Relaxed structures from a DFT study of Cu on Ga's site in free-standing monolayer GaS

They can include metastable forms and reference structures, such as a clean host or a free molecule. Learned potentials proposed many of the starting structures, and made any amorphous part.

A slab (CuGa71S72, charge +2), relaxed in r2SCAN+rVV10:
144
Lattice="21.4627 0 0 -10.7314 18.5873 0 0 0 21" pbc="T T F"
S 10.816 14.316 7.867
S 9.099 17.439 7.881
S -7.051 14.385 8.01
S 7.086 14.386 8.018
S 3.584 2.108 8.148
S 8.94 11.304 8.113
S 12.566 11.288 8.116
S -8.805 17.499 8.091
S -5.282 17.547 8.078
S 7.175 2.07 8.193
S 10.761 2.065 8.238
S 12.543 5.141 8.245
S 5.365 5.166 8.207
S 8.953 5.153 8.205
S -3.551 8.209 8.245
S 0.007 8.224 8.248
S 3.569 8.237 8.209
S 7.151 8.235 8.176
S 10.746 8.225 8.174
S 14.343 8.207 8.204
S -5.313 11.302 8.154
S -1.756 11.33 8.199
S 1.793 11.34 8.199
S 5.345 11.319 8.161
S -3.519 14.436 8.153
S 0.039 14.455 8.206
S 3.581 14.454 8.2
S -1.731 17.556 8.193
S 14.342 2.061 8.311
S -1.774 5.113 8.305
S 1.776 5.141 8.25
S 16.135 5.096 8.325
S 1.857 17.568 8.266
S 17.931 2.022 8.448
S 5.43 17.556 8.376
S -0.004 2.043 8.46
Ga 9.015 15.296 8.866
Ga 12.583 15.329 9.022
Ga -10.604 18.447 9.012
Ga 7.401 18.438 9.012
Ga 10.763 12.329 9.124
Ga 3.719 0.032 9.164
Ga 8.948 9.253 9.232
Ga 12.539 9.25 9.243
Ga 7.153 12.335 9.174
Ga -7.107 12.353 9.172
Ga -3.55 12.372 9.243
Ga -5.328 15.477 9.165
Ga -3.54 18.581 9.24
Ga 10.75 0.005 9.307
Ga 5.386 3.104 9.266
Ga 8.95 3.1 9.289
Ga 12.509 3.106 9.346
Ga 3.583 6.188 9.303
Ga 7.16 6.186 9.277
Ga 10.732 6.184 9.287
Ga 14.314 6.181 9.329
Ga -5.346 9.267 9.281
Ga -1.773 9.282 9.308
Ga 1.798 9.281 9.296
Ga 5.368 9.262 9.262
Ga 0.015 12.381 9.279
Ga 3.577 12.363 9.26
Ga 5.389 15.401 9.257
Ga -1.761 15.484 9.262
Ga 1.802 15.481 9.305
Ga 14.299 0.032 9.402
Ga 1.896 3.126 9.383
Ga -3.552 6.186 9.374
Ga 0.019 6.187 9.363
Ga 16.065 3.082 9.453
Ga -1.796 3.151 9.51
S 8.462 17.936 11.163
Ga 8.932 15.26 11.285
Ga 12.513 15.447 11.433
Cu 21.296 0.127 11.499
Ga 3.6 0.043 11.584
Ga -7.153 12.418 11.613
Ga 7.163 12.369 11.625
Ga 10.727 12.412 11.575
Ga -5.381 15.501 11.607
Ga 10.685 0.01 11.747
Ga 5.354 3.098 11.711
Ga 8.92 3.107 11.728
Ga 3.579 6.2 11.746
Ga 7.152 6.198 11.716
Ga 10.711 6.212 11.728
Ga -5.376 9.323 11.718
Ga -1.785 9.318 11.746
Ga 1.803 9.307 11.734
Ga 5.378 9.289 11.701
Ga 8.944 9.286 11.67
Ga 12.505 9.314 11.68
Ga -3.579 12.402 11.681
Ga 0.003 12.397 11.718
Ga 3.58 12.383 11.7
Ga 5.375 15.429 11.688
Ga -1.797 15.493 11.699
Ga 1.779 15.488 11.742
Ga -3.607 18.584 11.684
Ga 14.188 0.066 11.832
Ga 1.79 3.104 11.813
Ga 12.464 3.133 11.789
Ga -3.571 6.245 11.812
Ga 0.02 6.225 11.807
Ga 14.271 6.247 11.767
Ga -1.742 3.202 11.929
Ga 15.991 3.188 11.888
S -9.134 17.614 12.179
Ga 17.65 0.216 12.505
S -7.216 14.509 12.646
S 10.686 14.569 12.582
S -5.395 11.407 12.748
S 8.964 11.394 12.692
S 12.497 11.425 12.688
S -3.617 14.477 12.73
S 7.257 14.518 12.667
S -5.428 17.542 12.716
S -0.018 2.015 12.767
S 3.585 2.02 12.793
S 7.134 2.051 12.776
S 10.692 2.069 12.834
S 5.37 5.157 12.796
S 8.931 5.17 12.803
S 12.492 5.198 12.841
S -3.593 8.321 12.834
S 0.014 8.304 12.833
S 3.597 8.279 12.802
S 7.167 8.276 12.777
S 10.725 8.292 12.775
S 14.282 8.321 12.804
S -1.797 11.392 12.793
S 1.804 11.38 12.798
S 5.401 11.386 12.753
S -0.01 14.463 12.797
S 3.603 14.457 12.796
S -1.834 17.551 12.786
S 14.243 2.095 12.939
S 1.806 5.179 12.866
S 16.062 5.248 12.894
S -1.788 5.262 12.948
S 1.73 17.545 12.858
S 5.231 17.484 12.947
S 17.84 2.291 13.133

A slab (CuGa71S72, charge +2), relaxed in rev-vdW-DF2:
144
Lattice="21.6599 0 0 -10.83 18.7581 0 0 0 21" pbc="T T F"
S 10.912 14.449 7.84
S 9.177 17.606 7.849
S -7.121 14.52 7.98
S 7.149 14.519 7.99
S -5.337 17.709 8.049
S 3.615 2.128 8.117
S 7.214 8.312 8.143
S 10.842 8.301 8.14
S -5.365 11.409 8.121
S 5.392 11.425 8.13
S 9.02 11.408 8.081
S 12.677 11.393 8.082
S -3.554 14.571 8.12
S -8.892 17.662 8.06
S 7.239 2.09 8.158
S 10.857 2.085 8.203
S 1.791 5.191 8.216
S 5.413 5.214 8.172
S 9.033 5.201 8.171
S 12.654 5.189 8.209
S -3.586 8.287 8.209
S 0.005 8.302 8.214
S 3.6 8.315 8.176
S 14.472 8.284 8.169
S -1.775 11.436 8.165
S 1.808 11.446 8.167
S 0.038 14.59 8.174
S 3.613 14.589 8.172
S -1.751 17.719 8.16
S 1.871 17.73 8.234
S 14.47 2.08 8.278
S 16.28 5.145 8.288
S -1.792 5.162 8.272
S 5.472 17.717 8.334
S 18.094 2.05 8.4
S -0.006 2.073 8.411
Ga 9.094 15.444 8.845
Ga 12.696 15.475 9.013
Ga -10.705 18.63 8.997
Ga 7.457 18.618 8.988
Ga 10.859 12.441 9.111
Ga 3.747 0.033 9.152
Ga 5.415 9.347 9.248
Ga 9.028 9.337 9.217
Ga 12.651 9.336 9.226
Ga 7.218 12.448 9.163
Ga -7.176 12.468 9.157
Ga -3.585 12.488 9.228
Ga 3.609 12.478 9.248
Ga 5.437 15.547 9.246
Ga -5.379 15.62 9.152
Ga -1.78 15.628 9.246
Ga -3.576 18.754 9.225
Ga 10.845 0.007 9.292
Ga 5.434 3.133 9.25
Ga 9.029 3.13 9.273
Ga 12.619 3.136 9.329
Ga 0.017 6.246 9.346
Ga 3.614 6.246 9.287
Ga 7.224 6.243 9.261
Ga 10.827 6.242 9.27
Ga 14.442 6.238 9.311
Ga -5.398 9.353 9.264
Ga -1.791 9.368 9.291
Ga 1.812 9.368 9.28
Ga 0.013 12.496 9.264
Ga 1.815 15.625 9.292
Ga 14.429 0.034 9.387
Ga 16.211 3.112 9.432
Ga 1.91 3.157 9.368
Ga -3.588 6.245 9.355
Ga -1.813 3.178 9.495
S 8.537 18.105 11.155
Ga 9.011 15.393 11.29
Ga 12.625 15.59 11.448
Cu 21.489 0.129 11.518
Ga 3.625 0.042 11.596
Ga -7.221 12.531 11.621
Ga 7.226 12.479 11.636
Ga 10.824 12.522 11.586
Ga -5.433 15.643 11.617
Ga 7.186 -0.001 11.691
Ga 5.401 3.128 11.717
Ga 8.999 3.136 11.734
Ga 7.214 6.254 11.723
Ga 10.806 6.269 11.733
Ga -5.428 9.408 11.723
Ga 1.817 9.393 11.741
Ga 5.424 9.373 11.71
Ga 9.023 9.37 11.678
Ga 12.617 9.398 11.686
Ga -3.615 12.517 11.688
Ga 0 12.513 11.726
Ga 3.611 12.498 11.71
Ga -1.816 15.637 11.706
Ga 5.425 15.573 11.7
Ga 10.781 0.013 11.754
Ga 14.318 0.068 11.84
Ga 1.801 3.134 11.822
Ga 12.575 3.163 11.794
Ga -3.608 6.303 11.816
Ga 0.017 6.284 11.813
Ga 3.61 6.257 11.752
Ga 14.4 6.304 11.771
Ga -1.803 9.404 11.752
Ga 1.793 15.631 11.751
Ga -1.759 3.228 11.937
Ga 16.135 3.217 11.89
S -9.224 17.772 12.214
Ga 17.815 0.216 12.525
S 10.782 14.699 12.609
S 9.044 11.495 12.72
S 12.611 11.527 12.715
S -7.283 14.64 12.673
S 7.322 14.648 12.696
S -5.481 17.703 12.741
S -0.021 2.029 12.789
S 3.613 2.04 12.816
S 7.196 2.071 12.801
S 5.416 5.204 12.821
S 9.01 5.218 12.828
S 3.627 8.355 12.828
S 7.23 8.351 12.802
S 10.821 8.368 12.799
S 14.412 8.396 12.827
S -5.446 11.511 12.772
S -1.816 11.497 12.818
S 1.818 11.485 12.824
S 5.447 11.489 12.781
S -3.652 14.611 12.757
S -0.012 14.597 12.823
S 3.635 14.592 12.823
S -1.853 17.714 12.811
S 10.787 2.089 12.859
S 1.82 5.228 12.89
S 12.604 5.247 12.865
S 16.208 5.295 12.916
S -3.628 8.397 12.857
S 0.011 8.381 12.858
S 1.745 17.708 12.883
S 14.37 2.118 12.961
S -1.807 5.31 12.968
S 5.275 17.644 12.981
S 18.001 2.317 13.16

A slab (CuGa71S72, charge +1, net moment 1 μB), relaxed in rev-vdW-DF2:
144
Lattice="21.6599 0 0 -10.83 18.7581 0 0 0 21" pbc="T T F"
S 8.923 17.656 7.927
S 7.142 14.497 7.957
S 5.296 17.695 7.958
S 14.411 2.105 8.117
S 18.052 2.181 8.089
S 5.389 11.411 8.122
S 9.028 11.427 8.117
S 10.914 14.542 8.087
S 3.557 14.559 8.075
S 1.747 17.719 8.122
S 7.172 2.077 8.246
S 10.792 2.087 8.172
S -1.792 5.205 8.223
S 5.385 5.173 8.247
S 9 5.197 8.193
S 12.619 5.216 8.159
S 16.238 5.239 8.15
S -3.605 8.339 8.177
S -0.002 8.305 8.215
S 3.588 8.288 8.204
S 7.204 8.303 8.173
S 10.826 8.321 8.159
S 14.44 8.337 8.164
S 1.784 11.435 8.159
S 12.656 11.443 8.15
S -5.41 11.466 8.176
S -1.814 11.458 8.186
S -7.218 14.604 8.222
S -3.639 14.604 8.214
S -0.034 14.585 8.159
S -1.858 17.721 8.204
S 3.556 2.053 8.342
S 1.774 5.128 8.3
S -5.502 17.73 8.298
S -0.048 1.979 8.512
S -9.14 17.727 8.512
Ga 17.922 0.012 8.932
Ga 8.972 15.514 8.933
Ga 5.381 15.612 9.085
Ga 14.393 0.005 9.17
Ga 12.607 3.133 9.241
Ga 16.208 3.152 9.21
Ga 9.017 9.351 9.241
Ga 3.597 12.488 9.21
Ga 7.201 12.462 9.17
Ga 10.834 12.461 9.21
Ga 1.784 15.629 9.209
Ga 10.798 0.004 9.26
Ga 9.003 3.122 9.297
Ga 3.592 6.226 9.338
Ga 7.205 6.235 9.297
Ga 10.815 6.244 9.264
Ga 14.425 6.257 9.253
Ga 18.039 6.265 9.273
Ga 5.403 9.349 9.261
Ga -1.806 9.376 9.283
Ga 1.799 9.367 9.286
Ga 12.631 9.364 9.253
Ga 16.243 9.378 9.26
Ga -3.613 12.506 9.283
Ga -0.005 12.503 9.258
Ga 14.445 12.489 9.272
Ga -1.818 15.633 9.285
Ga 10.53 18.585 9.298
Ga -3.642 18.756 9.337
Ga 5.394 3.115 9.379
Ga 19.784 3.171 9.371
Ga -0.005 6.246 9.353
Ga 12.637 15.547 9.369
Ga -5.423 15.631 9.351
Ga 3.601 0.024 9.509
Ga 1.821 3.106 9.51
Ga 18.031 0.127 11.38
Ga 9.126 15.552 11.379
Ga 5.456 15.655 11.546
S 9.557 18.023 11.489
Ga 14.487 0.012 11.635
Ga 7.254 12.541 11.635
Ga 10.866 0.005 11.72
Ga 12.632 3.129 11.702
Ga 16.231 3.147 11.675
Ga -3.621 6.284 11.732
Ga 10.827 6.251 11.725
Ga 14.432 6.252 11.714
Ga -5.413 9.38 11.721
Ga -1.798 9.393 11.744
Ga 1.822 9.404 11.746
Ga 5.438 9.408 11.721
Ga 9.026 9.375 11.702
Ga 12.631 9.372 11.714
Ga -7.198 12.48 11.731
Ga -3.595 12.505 11.744
Ga 0.023 12.519 11.719
Ga 3.637 12.529 11.669
Ga 10.84 12.484 11.675
Ga -1.775 15.634 11.745
Ga 1.839 15.643 11.668
Ga 5.418 3.128 11.843
Ga 9.03 3.128 11.758
Ga -1.808 3.2 11.829
Ga 0.004 6.282 11.814
Ga 3.626 6.285 11.798
Ga 7.224 6.257 11.758
Ga -8.963 15.591 11.827
Ga -5.388 15.621 11.812
Ga -3.574 18.756 11.797
Ga 1.816 3.164 11.961
Ga -7.181 18.749 11.959
S 7.316 14.716 12.625
S 5.572 17.736 12.624
Cu 0.362 0.209 12.703
S 18.039 2.018 12.733
S 3.693 14.637 12.716
S 10.767 14.613 12.734
S 10.855 2.082 12.82
S 14.457 2.07 12.76
S 9.037 5.217 12.84
S 12.638 5.205 12.807
S 16.242 5.201 12.803
S 10.826 8.343 12.807
S 14.437 8.335 12.806
S -3.617 8.356 12.827
S 3.64 8.393 12.844
S 7.231 8.36 12.821
S -5.402 11.448 12.827
S -1.779 11.479 12.824
S 1.847 11.506 12.801
S 5.461 11.53 12.764
S 9.022 11.485 12.76
S 12.625 11.465 12.802
S 0.058 14.605 12.801
S -1.742 17.713 12.843
S 1.886 17.722 12.764
S 7.251 2.084 12.887
S 5.431 5.237 12.888
S -1.847 5.283 12.889
S 1.826 5.299 12.94
S 0.011 8.383 12.857
S -7.178 14.518 12.887
S -3.564 14.576 12.856
S -5.328 17.69 12.94
S 3.639 2.1 13.009
S -0.047 2.314 13.073
S -8.85 17.56 13.07

A slab (CuGa71S72), relaxed in rev-vdW-DF2:
144
Lattice="21.6599 0 0 -10.83 18.7581 0 0 0 21" pbc="T T F"
S -1.802 5.214 8.149
S 1.802 5.214 8.149
S 7.216 14.591 8.15
S 5.414 17.711 8.149
S 3.617 2.088 8.151
S 7.22 2.083 8.165
S 10.83 2.085 8.151
S 14.439 2.083 8.164
S 18.043 2.088 8.151
S 5.414 5.211 8.165
S 9.025 5.211 8.152
S 12.635 5.211 8.152
S 16.246 5.212 8.164
S -3.61 8.338 8.153
S 0 8.331 8.167
S 3.61 8.338 8.153
S 7.221 8.336 8.151
S 10.83 8.337 8.153
S 14.439 8.337 8.151
S -5.414 11.463 8.154
S -1.805 11.464 8.153
S 1.804 11.464 8.153
S 5.414 11.463 8.154
S 9.024 11.464 8.165
S 12.636 11.464 8.166
S -7.215 14.591 8.151
S -3.616 14.593 8.169
S 0 14.589 8.153
S 3.616 14.593 8.167
S 10.83 14.582 8.153
S -5.413 17.711 8.15
S -1.804 17.715 8.153
S 1.804 17.715 8.153
S 0 2.058 8.4
S -9.046 17.728 8.402
S 9.048 17.729 8.401
Ga 10.83 0.002 9.244
Ga 9.029 3.128 9.247
Ga 12.631 3.128 9.247
Ga 7.223 6.255 9.247
Ga 10.83 6.253 9.244
Ga 14.437 6.255 9.247
Ga -1.807 9.381 9.248
Ga 1.807 9.381 9.248
Ga 5.417 9.378 9.244
Ga 9.025 9.375 9.248
Ga 12.635 9.375 9.248
Ga 16.243 9.378 9.244
Ga -3.609 12.503 9.249
Ga 0 12.505 9.246
Ga 3.609 12.503 9.248
Ga -1.802 15.633 9.249
Ga 1.802 15.632 9.248
Ga 3.691 0.041 9.308
Ga 17.97 0.041 9.307
Ga 5.418 3.129 9.259
Ga 16.241 3.128 9.257
Ga 1.881 3.175 9.306
Ga 19.779 3.175 9.307
Ga 0 6.246 9.263
Ga -3.607 6.258 9.25
Ga 3.607 6.259 9.25
Ga -7.213 12.505 9.252
Ga 7.214 12.505 9.252
Ga 10.83 12.502 9.26
Ga 9.02 15.542 9.309
Ga 12.64 15.541 9.309
Ga -5.421 15.635 9.265
Ga 5.42 15.635 9.264
Ga -3.606 18.752 9.251
Ga 3.607 18.753 9.25
Ga 0.001 0 9.472
Ga 10.83 0.002 11.703
Ga 17.987 0.014 11.75
Ga 5.411 3.125 11.723
Ga 9.028 3.129 11.706
Ga 12.631 3.128 11.706
Ga 16.248 3.125 11.721
Ga 1.848 3.174 11.749
Ga 19.811 3.174 11.75
Ga -3.609 6.266 11.714
Ga 0 6.253 11.729
Ga 3.609 6.266 11.714
Ga 7.224 6.255 11.706
Ga 10.83 6.253 11.705
Ga 14.436 6.255 11.706
Ga -1.807 9.384 11.707
Ga 1.807 9.384 11.707
Ga 5.417 9.378 11.703
Ga 9.025 9.375 11.706
Ga 12.635 9.375 11.707
Ga 16.243 9.378 11.703
Ga -7.207 12.5 11.716
Ga -3.607 12.501 11.708
Ga 0 12.505 11.706
Ga 3.607 12.501 11.707
Ga 7.208 12.5 11.715
Ga 10.83 12.509 11.724
Ga -5.416 15.632 11.731
Ga -1.8 15.632 11.708
Ga 1.799 15.631 11.707
Ga 5.415 15.632 11.73
Ga -3.599 18.75 11.715
Ga 3.599 18.75 11.714
Ga 3.674 0.015 11.75
Ga 9.005 15.57 11.751
Ga 12.654 15.568 11.751
Cu 0 0 11.974
S 0 2.125 12.629
S -8.99 17.695 12.629
S 8.99 17.696 12.631
S 7.228 2.083 12.796
S 10.83 2.085 12.798
S 14.432 2.083 12.796
S 18.033 2.094 12.849
S 5.418 5.219 12.796
S 9.027 5.212 12.798
S 12.633 5.211 12.798
S 16.242 5.218 12.796
S -1.818 5.254 12.839
S 1.818 5.254 12.839
S -3.615 8.348 12.8
S 0 8.348 12.796
S 3.615 8.349 12.799
S 7.22 8.337 12.798
S 10.83 8.335 12.799
S 14.44 8.337 12.798
S -5.407 11.453 12.801
S -1.802 11.465 12.801
S 1.802 11.465 12.8
S 5.407 11.453 12.8
S 9.02 11.456 12.797
S 12.64 11.457 12.797
S -7.189 14.556 12.841
S -3.6 14.584 12.797
S 0 14.586 12.8
S 3.6 14.584 12.797
S 7.189 14.557 12.84
S -5.371 17.706 12.84
S -1.792 17.714 12.8
S 1.793 17.714 12.799
S 5.371 17.706 12.839
S 3.625 2.094 12.85
S 10.829 14.571 12.851

A slab (CuGa71S72, charge -1, net moment 1 μB), relaxed in rev-vdW-DF2:
144
Lattice="21.6599 0 0 -10.83 18.7581 0 0 0 21" pbc="T T F"
S 3.603 2.079 8.184
S 7.214 2.082 8.174
S 10.829 2.084 8.164
S 14.444 2.083 8.171
S 18.057 2.08 8.182
S -1.802 5.209 8.17
S 1.803 5.209 8.171
S 5.411 5.206 8.172
S 9.024 5.209 8.164
S 12.636 5.21 8.163
S 16.249 5.208 8.171
S -3.609 8.338 8.163
S 0 8.334 8.171
S 3.609 8.337 8.162
S 7.22 8.336 8.163
S 10.83 8.339 8.163
S 14.44 8.338 8.163
S -5.415 11.464 8.164
S -1.805 11.464 8.164
S 1.805 11.464 8.163
S 5.415 11.464 8.162
S 9.027 11.469 8.172
S 12.634 11.469 8.174
S -7.219 14.593 8.173
S -3.614 14.592 8.175
S -0.001 14.589 8.164
S 3.613 14.592 8.172
S 7.22 14.593 8.171
S 10.83 14.599 8.184
S -5.417 17.714 8.174
S -1.806 17.715 8.165
S 1.805 17.715 8.164
S 5.417 17.714 8.17
S 0 2.054 8.282
S -9.05 17.73 8.285
S 9.052 17.731 8.282
Ga 3.618 0 9.308
Ga 18.043 0.001 9.304
Ga -1.809 3.132 9.304
Ga 1.809 3.132 9.305
Ga 5.399 3.117 9.27
Ga 9.021 3.123 9.257
Ga 12.638 3.123 9.255
Ga 16.259 3.118 9.266
Ga 0 6.243 9.271
Ga 3.602 6.25 9.261
Ga -3.601 6.25 9.26
Ga 7.215 6.251 9.255
Ga 10.83 6.253 9.253
Ga 14.444 6.251 9.255
Ga -5.413 9.38 9.253
Ga -1.805 9.378 9.256
Ga 1.805 9.378 9.255
Ga 5.414 9.38 9.252
Ga 9.024 9.384 9.255
Ga 12.636 9.385 9.255
Ga -7.218 12.514 9.263
Ga -3.611 12.506 9.258
Ga 0 12.505 9.254
Ga 3.611 12.506 9.255
Ga 7.218 12.514 9.261
Ga 10.83 12.523 9.269
Ga -9.022 15.625 9.307
Ga -5.424 15.637 9.275
Ga -1.806 15.633 9.258
Ga 1.806 15.632 9.256
Ga 5.423 15.637 9.271
Ga 9.022 15.626 9.305
Ga -3.617 18.751 9.264
Ga 0 18.756 9.254
Ga 3.617 18.752 9.26
Ga 0.001 0 9.555
Ga 5.395 3.115 11.73
Ga 9.021 3.123 11.715
Ga 12.638 3.123 11.714
Ga 16.263 3.116 11.726
Ga 0.001 6.248 11.735
Ga -3.602 6.257 11.72
Ga 3.602 6.256 11.721
Ga 7.216 6.251 11.714
Ga 10.83 6.253 11.712
Ga 14.444 6.251 11.713
Ga -5.413 9.38 11.712
Ga -1.805 9.38 11.715
Ga 1.806 9.38 11.715
Ga 5.413 9.38 11.71
Ga 9.025 9.384 11.713
Ga 12.636 9.384 11.714
Ga -7.212 12.51 11.723
Ga -3.609 12.504 11.717
Ga 0 12.505 11.714
Ga 3.609 12.504 11.715
Ga 7.213 12.511 11.721
Ga 10.83 12.528 11.729
Ga -5.42 15.634 11.739
Ga -1.804 15.632 11.718
Ga 1.804 15.631 11.716
Ga 5.42 15.634 11.735
Ga -3.611 18.749 11.724
Ga 3.61 18.749 11.72
Ga 0 18.756 11.712
Ga -1.786 3.127 11.758
Ga 1.786 3.127 11.758
Ga -9.015 15.646 11.761
Ga 9.015 15.648 11.759
Ga -7.228 18.742 11.761
Ga 7.228 18.741 11.757
Cu 0 0.001 11.988
S 0 2.129 12.791
S 3.613 2.087 12.838
S 7.223 2.083 12.808
S 10.83 2.084 12.803
S 14.436 2.083 12.805
S 18.046 2.086 12.834
S -1.816 5.244 12.83
S 1.817 5.243 12.831
S 5.416 5.215 12.806
S 9.026 5.211 12.803
S 12.634 5.211 12.803
S 16.244 5.215 12.804
S -3.613 8.347 12.806
S 0 8.349 12.806
S 3.614 8.347 12.806
S 7.22 8.337 12.802
S 10.83 8.336 12.803
S 14.44 8.337 12.802
S -5.408 11.455 12.808
S -1.802 11.464 12.806
S 1.803 11.464 12.805
S 5.409 11.455 12.806
S 9.022 11.46 12.806
S 12.637 11.461 12.806
S -7.197 14.563 12.835
S -3.599 14.583 12.809
S 0.001 14.587 12.807
S 3.6 14.583 12.807
S 7.197 14.563 12.831
S 10.829 14.586 12.837
S -8.986 17.693 12.792
S -5.381 17.709 12.835
S -1.794 17.714 12.809
S 1.795 17.714 12.807
S 5.381 17.709 12.831
S 8.986 17.694 12.791

A slab (CuGa71S72, charge -2), relaxed in rev-vdW-DF2:
144
Lattice="21.6599 0 0 -10.83 18.7581 0 0 0 21" pbc="T T F"
S 0.001 2.079 8.106
S 10.83 2.084 8.149
S 14.448 2.082 8.149
S 9.023 5.21 8.148
S 12.637 5.209 8.148
S -3.609 8.337 8.146
S 3.609 8.337 8.146
S 7.219 8.337 8.15
S 10.83 8.339 8.148
S 14.441 8.337 8.15
S -5.414 11.464 8.146
S -1.805 11.463 8.148
S 1.805 11.463 8.148
S 5.414 11.464 8.145
S 9.027 11.471 8.149
S 12.633 11.471 8.149
S -3.61 14.59 8.149
S 0 14.59 8.147
S 3.61 14.59 8.149
S -9.031 17.719 8.105
S -1.806 17.715 8.146
S 1.806 17.715 8.145
S 9.03 17.719 8.104
S 3.592 2.074 8.174
S 7.212 2.083 8.15
S 18.069 2.073 8.174
S -1.805 5.207 8.163
S 1.804 5.207 8.164
S 5.409 5.205 8.151
S 16.251 5.205 8.15
S 0 8.336 8.15
S -7.223 14.593 8.162
S 7.223 14.592 8.162
S 10.83 14.611 8.174
S -5.419 17.718 8.163
S 5.419 17.718 8.162
Ga 5.383 3.108 9.246
Ga 9.014 3.119 9.237
Ga 12.647 3.118 9.236
Ga 16.277 3.108 9.246
Ga -3.596 6.243 9.245
Ga 3.596 6.243 9.245
Ga 7.207 6.247 9.237
Ga 14.452 6.246 9.237
Ga 10.83 6.253 9.235
Ga -5.409 9.383 9.236
Ga -1.803 9.375 9.239
Ga 1.803 9.374 9.239
Ga 5.409 9.383 9.236
Ga 9.024 9.393 9.236
Ga 12.636 9.393 9.237
Ga -7.221 12.523 9.243
Ga -3.613 12.509 9.238
Ga 0 12.506 9.237
Ga 3.613 12.509 9.237
Ga 7.221 12.522 9.243
Ga 10.83 12.542 9.245
Ga -1.81 15.632 9.238
Ga 1.81 15.633 9.237
Ga 5.427 15.638 9.25
Ga -3.625 18.751 9.243
Ga 0 18.751 9.235
Ga 3.626 18.751 9.243
Ga -1.74 3.085 9.261
Ga 1.74 3.085 9.261
Ga 0 6.239 9.252
Ga -5.426 15.639 9.25
Ga -9.028 15.71 9.259
Ga 9.028 15.71 9.259
Ga -7.289 18.722 9.26
Ga 7.289 18.721 9.26
Ga -0.001 0.001 9.548
Ga -1.716 3.064 11.73
Ga 1.717 3.064 11.73
Ga 5.379 3.106 11.703
Ga 9.013 3.119 11.696
Ga 12.647 3.118 11.695
Ga 16.282 3.105 11.702
Ga -3.593 6.245 11.701
Ga 0 6.237 11.714
Ga 3.593 6.245 11.702
Ga 7.207 6.246 11.696
Ga 14.453 6.246 11.696
Ga 10.83 6.253 11.694
Ga -5.408 9.383 11.694
Ga -1.803 9.376 11.699
Ga 1.803 9.375 11.699
Ga 5.408 9.383 11.694
Ga 9.024 9.394 11.695
Ga 12.636 9.393 11.695
Ga -7.219 12.523 11.7
Ga -3.612 12.509 11.698
Ga 0 12.506 11.696
Ga 3.612 12.509 11.697
Ga 7.219 12.523 11.699
Ga 10.83 12.547 11.701
Ga -5.428 15.639 11.712
Ga -1.809 15.632 11.698
Ga 1.809 15.632 11.697
Ga 5.428 15.639 11.711
Ga -9.034 15.738 11.728
Ga 9.035 15.74 11.728
Ga -7.317 18.713 11.729
Ga -3.625 18.748 11.7
Ga 3.625 18.748 11.7
Ga 7.319 18.711 11.729
Ga 0 18.751 11.694
Cu 21.658 -0.002 11.904
S 3.596 2.076 12.786
S 7.216 2.083 12.787
S 10.83 2.083 12.78
S 14.444 2.083 12.786
S 18.065 2.075 12.785
S -1.813 5.222 12.791
S 1.812 5.222 12.791
S 5.412 5.208 12.788
S 9.024 5.21 12.782
S 12.636 5.21 12.782
S 16.248 5.208 12.787
S -3.612 8.343 12.788
S 0 8.346 12.791
S 3.612 8.343 12.788
S 7.219 8.338 12.78
S 10.83 8.338 12.782
S 14.441 8.337 12.78
S -5.411 11.459 12.787
S -1.804 11.464 12.786
S 1.804 11.464 12.785
S 5.411 11.459 12.787
S 9.026 11.467 12.786
S 12.634 11.467 12.786
S -7.213 14.577 12.789
S -3.602 14.585 12.79
S 0 14.588 12.785
S 3.603 14.585 12.789
S 7.214 14.577 12.788
S 10.83 14.606 12.784
S -5.401 17.716 12.789
S -1.799 17.715 12.787
S 1.799 17.715 12.787
S 5.401 17.716 12.789
S 0 2.111 12.895
S -9.001 17.702 12.894
S 9 17.701 12.896
